Relaxed structures: Fm-3m Pt(110) on P42/mnm RuIn3(101)

6 cells of Pt(110) on 1 of RuIn3(101), with [1-1-1] along [010]; the film is strained by +4.8% and +2.8% in the plane and −3.1% along its normal. The learned potential PET-MAD placed the film on the substrate, for up to three pairs of terminations. DFT then relaxed up to 6 Å on each side of the interface, with the rest of the substrate held and the rest of the film rigid, and the same atoms of each slab alone.

The interface (In60Pt54Ru20), relaxed in r2SCAN+rVV10:
134
Lattice="7.0078 0 0 0 10.1042 0 0 0 50.4" pbc="T T F"
In 0.521 5.521 7.001
In 3.331 3.024 7.172
In 4.677 5.917 7.777
Ru 2.346 5.065 8.86
Ru 1.107 0.075 9.139
In 0.914 2.752 9.153
In 2.379 7.863 9.175
In 3.615 0.75 9.356
In 0.014 5.859 9.904
In 5.93 8.829 9.935
In 4.563 3.729 10.119
Ru 5.925 1.487 10.488
Ru 4.558 6.549 10.476
In 1.149 0.253 11.681
In 2.434 5.311 11.667
In 3.513 8.288 12.14
In 7.007 3.179 12.194
In 4.592 1.061 12.729
In 5.92 6.113 12.729
Ru 1.091 4.87 13.922
Ru 2.413 9.923 13.922
In 2.416 2.571 14.297
In 1.088 7.623 14.297
In 0 0.575 14.708
In 3.504 5.627 14.708
In 5.92 3.632 15.118
In 4.592 8.684 15.118
Ru 4.595 1.332 15.494
Ru 5.917 6.384 15.494
In 2.416 0.089 16.686
In 1.088 5.141 16.686
In 3.504 3.005 17.232
In 0 8.057 17.232
In 5.92 0.869 17.778
In 4.592 5.921 17.778
Ru 2.413 4.679 18.97
Ru 1.091 9.731 18.97
In 1.088 2.379 19.346
In 2.416 7.431 19.346
In 3.504 0.383 19.756
In 0 5.435 19.756
In 4.592 3.44 20.167
In 5.92 8.492 20.167
Ru 5.917 1.14 20.542
Ru 4.595 6.192 20.542
In 2.416 4.95 21.735
In 1.088 10.002 21.735
In 0 2.814 22.28
In 3.504 7.866 22.28
In 4.592 0.678 22.826
In 5.92 5.73 22.826
Ru 1.091 4.487 24.019
Ru 2.413 9.539 24.019
In 2.416 2.187 24.394
In 1.088 7.239 24.394
In 0 0.192 24.805
In 3.504 5.244 24.805
In 5.92 3.248 25.215
In 4.592 8.3 25.215
Ru 4.595 0.948 25.591
Ru 5.917 6 25.591
In 1.099 4.758 26.787
In 2.423 9.796 26.816
In 3.461 2.595 27.345
In 6.977 7.697 27.358
In 4.56 5.559 27.766
In 5.862 0.52 27.869
Ru 2.476 4.345 29.092
Ru 1.011 9.422 29.056
In 2.41 7.15 29.461
In 1.223 2.026 29.584
In 6.991 4.978 29.738
In 4.723 2.96 30.242
In 3.517 9.94 30.188
Ru 4.559 5.691 30.388
Ru 6.054 0.671 30.516
In 6.191 8.057 30.615
Pt 1.289 10.01 31.739
In 2.101 4.818 31.849
Pt 3.757 7.635 31.873
Pt 2.779 2.208 31.976
Pt 6.518 6.002 32.303
In 6.941 2.149 32.687
Pt 4.637 4.233 32.737
Pt 4.681 10.053 32.761
In 1.368 7.725 33.068
Pt 2.39 0.701 34.145
Pt 0.512 4.339 34.132
Pt 2.948 5.886 34.164
Pt 5.132 7.55 34.164
Pt 6.942 9.64 34.153
Pt 4.712 2.156 34.277
Pt 5.144 4.985 35.435
Pt 0.298 1.878 35.472
Pt 2.698 3.425 35.493
Pt 0.356 6.75 35.5
Pt 2.559 8.4 35.49
Pt 4.743 9.969 35.575
Pt 2.566 0.879 36.833
Pt 0.363 4.257 36.839
Pt 2.699 5.927 36.834
Pt 5.007 7.556 36.84
Pt 0.256 9.322 36.813
Pt 4.98 2.56 36.863
Pt 4.981 0.038 38.195
Pt 0.309 1.722 38.195
Pt 2.645 3.406 38.195
Pt 4.981 5.09 38.195
Pt 0.309 6.774 38.195
Pt 2.645 8.458 38.195
Pt 2.648 0.884 39.518
Pt 4.984 2.568 39.518
Pt 0.312 4.252 39.518
Pt 2.648 5.936 39.518
Pt 4.984 7.62 39.518
Pt 0.312 9.304 39.518
Pt 4.987 0.043 40.822
Pt 0.315 1.727 40.822
Pt 2.651 3.411 40.822
Pt 4.987 5.095 40.822
Pt 0.315 6.779 40.822
Pt 2.651 8.463 40.822
Pt 2.652 0.878 42.352
Pt 4.988 2.562 42.352
Pt 0.316 4.246 42.352
Pt 2.652 5.93 42.352
Pt 4.988 7.614 42.352
Pt 0.316 9.298 42.352
Pt 4.989 0.035 43.401
Pt 0.317 1.719 43.401
Pt 2.653 3.403 43.401
Pt 4.989 5.087 43.401
Pt 0.317 6.771 43.401
Pt 2.653 8.455 43.401

The strained slab of Fm-3m Pt(110) alone (Pt54), relaxed in r2SCAN+rVV10:
54
Lattice="7.0078 0 0 0 10.1042 0 0 0 24" pbc="T T F"
Pt 6.935 1.289 6.821
Pt 2.26 2.971 6.821
Pt 4.595 4.657 6.821
Pt 6.929 6.342 6.821
Pt 2.258 8.024 6.821
Pt 4.598 9.709 6.821
Pt 2.326 0.509 7.799
Pt 4.662 2.195 7.798
Pt 6.996 3.879 7.797
Pt 2.321 5.56 7.795
Pt 4.657 7.247 7.796
Pt 6.996 8.931 7.8
Pt 0.341 1.638 9.368
Pt 2.679 3.322 9.368
Pt 5.015 5.007 9.368
Pt 0.341 6.69 9.368
Pt 2.675 8.373 9.368
Pt 5.011 10.059 9.368
Pt 2.707 0.842 10.591
Pt 5.044 2.527 10.591
Pt 0.372 4.21 10.591
Pt 2.708 5.894 10.59
Pt 5.042 7.578 10.59
Pt 0.37 9.262 10.591
Pt 5.011 0.027 11.99
Pt 0.339 1.711 11.99
Pt 2.675 3.396 11.99
Pt 5.011 5.079 11.99
Pt 0.339 6.763 11.99
Pt 2.675 8.447 11.99
Pt 2.678 0.874 13.314
Pt 5.014 2.558 13.314
Pt 0.342 4.242 13.314
Pt 2.678 5.926 13.314
Pt 5.014 7.61 13.314
Pt 0.342 9.294 13.314
Pt 5.016 0.033 14.618
Pt 0.344 1.717 14.618
Pt 2.68 3.401 14.618
Pt 5.016 5.085 14.618
Pt 0.344 6.769 14.618
Pt 2.68 8.453 14.618
Pt 2.682 0.867 16.147
Pt 5.018 2.551 16.147
Pt 0.346 4.235 16.147
Pt 2.682 5.919 16.147
Pt 5.018 7.603 16.147
Pt 0.346 9.287 16.147
Pt 5.019 0.024 17.197
Pt 0.347 1.708 17.197
Pt 2.683 3.392 17.197
Pt 5.019 5.076 17.197
Pt 0.347 6.76 17.197
Pt 2.683 8.444 17.197

The interface (In60Pt54Ru20), relaxed in r2SCAN+rVV10:
134
Lattice="7.0078 0 0 0 10.1042 0 0 0 50.4" pbc="T T F"
In 3.357 6.282 7.162
In 4.979 9.198 7.364
In 5.728 3.962 7.539
Ru 4.493 1.638 7.882
Ru 5.852 6.692 7.854
In 1.038 5.576 8.898
In 2.539 0.407 9.002
In 3.231 3.423 9.274
In 0.18 8.453 9.31
In 5.95 1.221 9.924
In 4.596 6.292 10.051
Ru 2.381 5.044 11.198
Ru 1.103 10.091 11.174
In 1.066 2.76 11.545
In 2.394 7.805 11.562
In 3.517 0.776 11.973
In 6.991 5.804 11.971
In 4.562 3.777 12.316
In 5.931 8.844 12.336
Ru 5.917 1.524 12.738
Ru 4.595 6.576 12.738
In 1.088 0.281 13.93
In 2.416 5.333 13.93
In 0 3.197 14.476
In 3.504 8.249 14.476
In 4.592 1.061 15.022
In 5.92 6.113 15.022
Ru 1.091 4.87 16.214
Ru 2.413 9.923 16.214
In 2.416 2.571 16.59
In 1.088 7.623 16.59
In 0 0.575 17
In 3.504 5.627 17
In 5.92 3.632 17.411
In 4.592 8.684 17.411
Ru 4.595 1.332 17.786
Ru 5.917 6.384 17.786
In 2.416 0.089 18.979
In 1.088 5.141 18.979
In 3.504 3.005 19.524
In 0 8.057 19.524
In 5.92 0.869 20.07
In 4.592 5.921 20.07
Ru 2.413 4.679 21.263
Ru 1.091 9.731 21.263
In 1.088 2.379 21.638
In 2.416 7.431 21.638
In 3.504 0.383 22.049
In 0 5.435 22.049
In 4.592 3.44 22.459
In 5.92 8.492 22.459
Ru 5.917 1.14 22.835
Ru 4.595 6.192 22.835
In 2.416 4.95 24.027
In 1.088 10.002 24.027
In 0 2.814 24.573
In 3.504 7.866 24.573
In 4.592 0.678 25.119
In 5.92 5.73 25.119
Ru 1.091 4.487 26.311
Ru 2.413 9.539 26.311
In 2.43 2.203 26.656
In 1.043 7.275 26.758
In 7.006 0.207 27.085
In 3.513 5.287 27.059
In 5.921 3.249 27.523
In 4.64 8.296 27.526
Ru 4.594 0.922 27.828
Ru 5.927 6.019 27.963
In 1.114 4.816 29.048
In 2.353 9.762 28.962
In 3.398 2.459 29.608
In 4.516 5.226 30.074
In 0.01 7.521 30.098
In 5.514 0.16 30.266
In 0.502 2.144 30.552
Ru 2.256 4.151 31.353
In 3.564 8.007 31.372
Ru 1.365 9.706 31.391
Pt 5.065 2.626 31.643
In 6.681 4.574 32.35
Pt 1.304 7.023 32.468
Pt 6.107 8.803 32.519
Pt 3.9 0.332 32.58
Pt 3.991 5.657 32.655
Pt 1.814 1.928 32.798
Pt 6.241 1.386 33.859
Pt 3.977 3.069 34.029
Pt 1.752 4.663 34.004
Pt 1.55 9.612 33.998
Pt 6.208 6.501 34.098
Pt 3.907 8.075 34.08
Pt 3.913 0.533 35.343
Pt 6.323 3.878 35.254
Pt 1.593 7.205 35.343
Pt 6.252 9.001 35.341
Pt 1.577 2.169 35.401
Pt 3.985 5.579 35.389
Pt 6.251 1.382 36.64
Pt 3.955 3.054 36.692
Pt 1.607 4.705 36.683
Pt 6.296 6.395 36.731
Pt 3.94 8.116 36.729
Pt 1.582 9.77 36.688
Pt 3.941 0.509 38.049
Pt 1.605 2.193 38.049
Pt 6.277 3.877 38.049
Pt 3.941 5.561 38.049
Pt 1.605 7.245 38.049
Pt 6.277 8.929 38.049
Pt 6.279 1.347 39.373
Pt 3.943 3.031 39.373
Pt 1.608 4.715 39.373
Pt 6.279 6.399 39.373
Pt 3.943 8.083 39.373
Pt 1.608 9.767 39.373
Pt 3.946 0.504 40.677
Pt 1.61 2.188 40.677
Pt 6.282 3.872 40.677
Pt 3.946 5.556 40.677
Pt 1.61 7.24 40.677
Pt 6.282 8.924 40.677
Pt 6.284 1.353 42.206
Pt 3.948 3.037 42.206
Pt 1.612 4.721 42.206
Pt 6.284 6.405 42.206
Pt 3.948 8.089 42.206
Pt 1.612 9.774 42.206
Pt 3.949 0.512 43.256
Pt 1.613 2.196 43.256
Pt 6.285 3.88 43.256
Pt 3.949 5.564 43.256
Pt 1.613 7.248 43.256
Pt 6.285 8.932 43.256

The interface (In60Pt54Ru20), relaxed in r2SCAN+rVV10:
134
Lattice="7.0078 0 0 0 10.1042 0 0 0 50.4" pbc="T T F"
In 3.627 2.985 7.191
In 6.034 0.995 7.423
In 4.432 6.129 7.502
Ru 2.442 4.935 8.793
Ru 1.068 0.02 8.858
In 1.055 2.72 9.029
In 2.286 7.779 9.006
In 6.978 5.747 9.195
In 3.545 0.642 9.357
In 5.998 8.731 9.779
In 4.604 3.759 10.028
Ru 5.908 1.491 10.306
Ru 4.612 6.532 10.265
In 2.352 5.332 11.433
In 1.095 0.244 11.474
In 3.521 8.262 11.933
In 0.009 3.194 11.986
In 4.592 1.061 12.515
In 5.92 6.113 12.515
Ru 1.091 4.87 13.707
Ru 2.413 9.923 13.707
In 2.416 2.571 14.083
In 1.088 7.623 14.083
In 0 0.575 14.493
In 3.504 5.627 14.493
In 5.92 3.632 14.904
In 4.592 8.684 14.904
Ru 4.595 1.332 15.279
Ru 5.917 6.384 15.279
In 2.416 0.089 16.472
In 1.088 5.141 16.472
In 3.504 3.005 17.017
In 0 8.057 17.017
In 5.92 0.869 17.563
In 4.592 5.921 17.563
Ru 2.413 4.679 18.756
Ru 1.091 9.731 18.756
In 1.088 2.379 19.131
In 2.416 7.431 19.131
In 3.504 0.383 19.542
In 0 5.435 19.542
In 4.592 3.44 19.952
In 5.92 8.492 19.952
Ru 5.917 1.14 20.328
Ru 4.595 6.192 20.328
In 2.416 4.95 21.52
In 1.088 10.002 21.52
In 0 2.814 22.066
In 3.504 7.866 22.066
In 4.592 0.678 22.611
In 5.92 5.73 22.611
Ru 1.091 4.487 23.804
Ru 2.413 9.539 23.804
In 2.416 2.187 24.18
In 1.088 7.239 24.18
In 0 0.192 24.59
In 3.504 5.244 24.59
In 5.92 3.248 25
In 4.592 8.3 25
Ru 4.595 0.948 25.376
Ru 5.917 6 25.376
In 1.114 4.763 26.523
In 2.422 9.758 26.589
In 3.383 2.54 27.117
In 0.028 7.684 27.11
In 4.432 5.602 27.534
In 5.947 0.597 27.702
Ru 2.417 4.279 28.823
Ru 1.067 9.369 28.857
In 6.841 4.613 29.247
In 1.139 1.969 29.562
In 2.193 7.022 29.685
In 3.523 9.917 29.747
In 5.904 8.095 29.961
In 4.353 2.771 30.08
Ru 4.543 5.454 30.179
Ru 5.898 0.705 30.494
Pt 6.956 6.147 31.419
In 1.245 9.649 31.541
In 2.34 4.619 31.62
Pt 4.258 7.196 31.965
Pt 3.595 1.08 32.304
Pt 1.006 2.329 32.354
In 5.673 4.123 32.531
Pt 5.721 9.415 32.684
Pt 1.806 7.317 32.779
Pt 3.357 3.447 33.834
Pt 5.772 1.797 33.899
Pt 1.037 5.003 33.939
Pt 6.076 6.981 33.941
Pt 1.149 0.177 34.056
Pt 3.572 8.755 34.06
Pt 3.494 6.067 35.173
Pt 3.45 1.073 35.274
Pt 1.037 2.661 35.293
Pt 5.685 4.388 35.257
Pt 1.266 7.75 35.348
Pt 5.896 9.466 35.373
Pt 5.744 1.886 36.629
Pt 3.408 3.572 36.598
Pt 1.128 5.204 36.613
Pt 5.85 6.871 36.606
Pt 1.191 0.175 36.694
Pt 3.552 8.556 36.678
Pt 3.497 0.987 37.992
Pt 1.161 2.671 37.992
Pt 5.833 4.355 37.992
Pt 3.497 6.039 37.992
Pt 1.161 7.723 37.992
Pt 5.833 9.407 37.992
Pt 1.164 0.14 39.315
Pt 5.836 1.824 39.315
Pt 3.5 3.508 39.315
Pt 1.164 5.192 39.315
Pt 5.836 6.876 39.315
Pt 3.5 8.56 39.315
Pt 3.502 0.981 40.62
Pt 1.167 2.665 40.62
Pt 5.838 4.349 40.62
Pt 3.502 6.033 40.62
Pt 1.167 7.718 40.62
Pt 5.838 9.402 40.62
Pt 1.168 0.147 42.149
Pt 5.84 1.831 42.149
Pt 3.504 3.515 42.149
Pt 1.168 5.199 42.149
Pt 5.84 6.883 42.149
Pt 3.504 8.567 42.149
Pt 3.505 0.99 43.198
Pt 1.169 2.674 43.198
Pt 5.841 4.358 43.198
Pt 3.505 6.042 43.198
Pt 1.169 7.726 43.198
Pt 5.841 9.41 43.198
